Relaxed point defects in Sr3Fe2O6 (I4/mmm)

Each is one defect in a periodic cell, named by the atoms that it adds and removes. Nearby atoms may have rearranged, and its site needn't be the most stable one. Unless it was free, the lattice is the bulk crystal's, which may come from another functional.

One interstitial O atom (Fe8O25Sr12), relaxed in r2SCAN+U with the lattice free:
45
Lattice="1.9512 1.9262 -10.1228 5.8569 -1.9257 10.1235 1.9507 -5.7817 -10.1235" pbc="T T T"
Fe 3.899 -3.858 -18.131
O 3.901 -3.854 -16.237
Sr 3.922 -3.88 -13.796
O 5.851 -3.722 -11.945
O 3.987 -1.929 -11.856
Sr 3.961 -3.936 -10.128
Sr 7.742 -3.935 -10.128
O 1.948 -3.819 -8.476
O 1.944 -0.04 -8.476
O 3.987 -1.93 -8.405
O 3.853 -5.784 -8.276
O 7.848 -5.78 -8.273
O 5.851 -3.722 -8.308
Fe 5.849 -5.784 -8.184
Fe 1.95 -1.929 -8.057
Fe 5.85 -1.929 -8.04
Sr 3.923 -3.881 -6.454
Sr 7.777 -3.883 -6.437
Sr 3.926 0.024 -6.42
O 5.848 -5.781 -6.192
O 1.952 -1.932 -6.177
O 5.846 -1.932 -6.131
O 3.905 -3.854 -3.999
O 7.799 -3.854 -3.953
O 3.903 -0.004 -3.938
Sr 5.826 -5.81 -3.71
Sr 1.974 -1.903 -3.693
Sr 5.828 -1.905 -3.675
Fe 3.901 -3.856 -2.09
Fe 7.801 -3.856 -2.073
O 1.903 -0.005 -1.857
Fe 3.902 -0.001 -1.946
O 5.898 -0.001 -1.854
O 3.9 -2.064 -1.822
O 7.807 -5.746 -1.654
O 5.765 -3.855 -1.725
O 7.803 -1.966 -1.654
Sr 2.009 -1.851 -0.002
Sr 5.79 -1.85 -0.002
O 3.9 -0.002 -0.003
O 5.764 -3.857 1.726
O 3.9 -2.063 1.815
Sr 5.829 -1.905 3.666
O 5.85 -1.932 6.107
Fe 5.852 -1.928 8.001
